Relaxed point defects in PdS2 (Pbca)

Each is one defect in a periodic cell, named by the atoms that it adds and removes. Nearby atoms may have rearranged, and its site needn't be the most stable one. Unless it was free, the lattice is the bulk crystal's, which may come from another functional.

P in place of one S atom (PPd16S31, charge -1), loosely relaxed in r2SCAN+rVV10:
48
Lattice="5.4792 -5.5618 -7.5117 5.4792 5.5618 -7.5117 5.4792 -5.5618 7.5117" pbc="T T T"
S 10.413 -0.6 -10.695
S 8.803 2.122 -10.676
S 11.543 -3.381 -8.186
S 7.666 -0.603 -8.139
S 6.034 2.201 -8.106
S 6.037 -3.417 -8.05
Pd 8.233 -2.763 -7.508
Pd 5.494 0.023 -7.493
Pd 5.527 -5.541 -7.214
S 8.848 -4.922 -6.905
S 10.429 -2.15 -6.931
S 8.802 0.628 -6.907
S 14.22 -4.927 -6.843
P 6.048 -4.964 -4.54
S 7.631 -7.73 -4.391
S 13.119 -7.747 -4.361
S 7.661 -2.161 -4.428
S 6.015 0.615 -4.368
S 11.495 -4.971 -4.347
Pd 5.473 -2.82 -3.865
Pd 8.195 -5.572 -3.805
Pd 13.689 -5.576 -3.786
Pd 8.198 -0.006 -3.768
Pd 5.459 2.772 -3.764
Pd 10.938 -2.799 -3.749
Pd 2.736 -0.008 -3.744
S 8.743 -3.415 -3.178
S 10.419 -6.207 -3.071
S 4.909 -0.635 -3.141
S 10.376 -0.635 -3.131
S 3.283 2.15 -3.116
S 8.756 2.16 -3.133
S 7.686 -6.164 -0.659
S 6.053 -3.388 -0.677
S 7.711 -0.606 -0.658
S 2.164 -0.595 -0.542
Pd 5.517 0.009 -0.067
Pd 8.232 -8.327 0
Pd 5.5 -5.548 -0.041
Pd 2.75 -2.765 0.022
Pd 8.227 -2.765 -0.007
S 8.775 -4.931 0.612
S 4.954 -2.148 0.581
S 10.406 -7.694 0.653
S 10.396 -2.185 0.709
S 6.025 -4.959 3.146
S 7.648 -7.742 3.16
Pd 5.465 -2.795 3.765
